Relaxed surfaces of CoPd3S (R-3c)

Miller indices refer to the conventional cell with roughly a = 7.4 Å, c = 8.7 Å. A slab's termination, or an adsorbate's site, needn't be the most stable one. Unless it was free, the lattice is the bulk crystal's, which may come from another functional.

A (02-21) slab (8 Co, 24 Pd and 8 S atoms, net moment 0.6 μB), relaxed in r2SCAN with the first 15 atoms held:
40
Lattice="7.3217 0 0 3.5737 6.3902 0 0 0 25.6649" pbc="T T F"
Co 1.768 1.037 10.98
Pd 6.703 5.099 10.979
S 3.574 2.096 11.733
Pd 9.043 3.74 11.667
Pd 5.426 0.452 11.799
Co 5.38 3.155 12.487
Pd 4.018 5.483 12.488
Pd 7.722 1.798 13.177
S 7.191 4.218 13.243
Pd 3.086 0.247 13.308
Pd 3.043 2.952 13.997
Co 9.002 5.28 13.998
Pd 5.382 1.593 14.686
Pd 5.339 4.695 14.818
S 10.808 6.339 14.752
S 4.824 2.253 7.316
Pd 7.665 6.326 7.277
S 8.34 4.171 7.356
Pd 3.528 4.201 7.598
Pd 6.613 0.85 8.093
Co 6.305 3.723 8.228
Pd 5.372 6.096 8.73
Pd 1.64 2.486 8.776
Co 8.938 5.181 9.348
Pd 4.094 1.427 9.504
Pd 4.179 4.007 10.228
S 10.811 6.324 10.191
Pd 6.79 2.4 10.437
Co 1.75 1.038 15.491
Pd 7.704 3.332 15.494
Pd 7.551 6.059 15.919
Pd 2.903 4.511 16.36
S 3.602 2.156 16.493
Pd 6.716 0.843 17.024
Co 5.466 3.239 17.077
Pd 5.312 5.783 17.521
Pd 1.678 2.321 17.764
Co 7.564 4.547 17.895
Pd 4.139 0.776 18.325
S 6.849 2.572 18.732

A (10-11) slab (8 Co, 24 Pd and 8 S atoms, net moment 1.1 μB), relaxed in r2SCAN with the first 16 atoms held:
40
Lattice="7.3217 0 0 0 7.4082 0 0 0 24.696" pbc="T T F"
Pd 3.086 1.349 10.453
Pd 6.747 5.053 10.453
S 7.235 0 11.047
S 3.574 3.704 11.047
Pd 0.401 2.355 11.641
Pd 4.061 6.059 11.641
Co 1.719 0 12.347
Pd 5.382 1.007 12.349
Co 5.38 3.704 12.347
Pd 1.722 4.711 12.349
Pd 3.043 2.356 13.057
Pd 6.703 6.06 13.057
S 3.53 0 13.651
S 7.191 3.704 13.651
Pd 0.357 1.348 14.245
Pd 4.018 5.053 14.245
S 4.765 6.391 7.139
Pd 5.559 1.133 7.512
Pd 3.197 2.558 8.005
Pd 6.926 6.123 7.993
Co 3.226 0.098 8.201
S 7.283 3.585 8.431
Pd 0.699 1.326 8.895
Pd 4.084 5.083 9.02
Co 1.726 3.746 9.726
Co 5.33 7.399 9.737
Pd 5.494 2.696 9.758
Pd 1.77 6.38 9.896
Pd 5.361 2.685 14.81
Co 1.769 3.73 14.922
Co 5.386 0.04 14.992
Pd 1.633 6.438 14.956
Pd 3.03 1.442 15.7
Pd 6.418 5.055 15.805
S 7.16 7.311 16.278
Co 3.962 3.829 16.528
Pd 0.304 2.381 16.716
Pd 3.939 6.297 16.698
Pd 1.589 4.821 17.148
S 2.446 2.713 17.62

A (11-20) slab (12 Co, 36 Pd and 12 S atoms), relaxed in r2SCAN:
60
Lattice="7.3217 0 0 -0.1742 10.4143 0 0 0 24.3858" pbc="T T F"
S 6.853 0.299 7.271
S 6.766 5.506 7.271
Pd 0.178 3.155 7.461
Pd 3.347 4.685 7.543
Pd 0.091 8.362 7.461
Pd 3.259 9.893 7.543
Pd 4.959 1.778 7.645
Pd 4.872 6.985 7.645
S 2.729 2.452 7.675
S 2.642 7.659 7.675
Co 1.292 0.955 8.459
Co 1.204 6.162 8.459
Co 5.595 4.296 8.711
Co 5.508 9.503 8.711
Pd 1.789 3.776 9.567
Pd 1.702 8.983 9.567
Pd 6.588 2.079 9.905
Pd 6.501 7.286 9.905
Pd 4.095 0.666 9.982
Pd 4.008 5.874 9.982
Pd 4.169 3.243 10.941
Pd 6.806 4.672 10.911
Pd 4.082 8.45 10.941
Pd 6.719 9.88 10.911
Pd 1.692 1.296 11.061
Pd 1.605 6.503 11.061
S 3.661 0 12.193
Co 5.457 1.302 12.226
S -0.044 2.604 12.193
Co 1.777 3.906 12.159
S 3.574 5.207 12.193
Co 5.37 6.509 12.226
S -0.131 7.811 12.193
Co 1.69 9.113 12.159
Pd 5.543 3.911 13.325
Pd 5.455 9.118 13.325
Pd 3.066 1.964 13.445
Pd 2.979 7.172 13.445
Pd 0.429 0.535 13.475
Pd 0.342 5.742 13.475
Pd 3.14 4.541 14.404
Pd 3.053 9.748 14.404
Pd 0.646 3.129 14.481
Pd 0.559 8.336 14.481
Pd 5.445 1.432 14.819
Pd 5.358 6.639 14.819
Co 1.639 0.911 15.675
Co 1.552 6.118 15.675
Co 5.943 4.253 15.926
Co 5.856 9.46 15.926
S 4.505 2.756 16.711
Pd 2.275 3.429 16.741
S 4.418 7.963 16.711
Pd 2.188 8.636 16.741
Pd 3.888 0.522 16.843
Pd 3.801 5.729 16.843
Pd 7.057 2.052 16.925
Pd 6.97 7.26 16.925
S 0.381 4.908 17.115
S 0.294 10.116 17.115

A (01-12) slab (12 Co, 36 Pd and 12 S atoms), relaxed in r2SCAN:
60
Lattice="7.4082 0 0 0 10.4158 0 0 0 25.261" pbc="T T F"
S 0.148 2.924 7.265
S 0.148 8.132 7.265
Pd 2.275 2.188 7.921
Pd 1.444 4.811 7.891
Pd 2.275 7.395 7.921
Pd 1.444 10.019 7.891
Pd 6.233 4.084 8.832
Pd 6.233 9.292 8.832
Co 7.328 1.456 8.91
Co 3.665 4.166 8.928
Co 7.328 6.664 8.91
Co 3.665 9.374 8.928
Pd 4.713 1.428 8.969
Pd 4.713 6.636 8.969
Pd 2.395 0.811 10.349
Pd 1.201 3.433 10.337
Pd 2.395 6.019 10.349
Pd 1.201 8.641 10.337
S 3.726 2.809 10.804
S 3.726 8.017 10.804
S 0.004 0.295 10.856
S 0.004 5.503 10.856
Pd 5.089 4.888 11.247
Pd 5.089 10.096 11.247
Pd 6.051 2.294 11.311
Pd 6.051 7.502 11.311
Co 3.729 1.535 12.647
Pd 1.038 1.589 12.629
Pd 2.734 4.166 12.607
Co 7.407 4.184 12.631
Co 3.729 6.743 12.647
Pd 1.038 6.796 12.629
Pd 2.734 9.374 12.607
Co 7.407 9.392 12.631
Pd 6.068 0.866 13.946
Pd 6.068 6.074 13.946
Pd 5.082 3.486 13.993
Pd 5.082 8.693 13.993
S 0.003 2.869 14.422
S 0.003 8.077 14.422
S 3.747 0.359 14.523
S 3.747 5.567 14.523
Pd 2.404 2.351 14.914
Pd 1.258 4.927 14.901
Pd 2.404 7.559 14.914
Pd 1.258 10.135 14.901
Pd 4.741 1.726 16.289
Co 3.694 4.171 16.343
Pd 4.741 6.933 16.289
Co 3.694 9.379 16.343
Co 7.363 1.684 16.351
Pd 6.271 4.302 16.395
Co 7.363 6.892 16.351
Pd 6.271 9.51 16.395
Pd 2.297 0.972 17.333
Pd 2.297 6.18 17.333
Pd 1.453 3.569 17.371
Pd 1.453 8.776 17.371
S 0.163 0.236 18.005
S 0.163 5.444 18.005
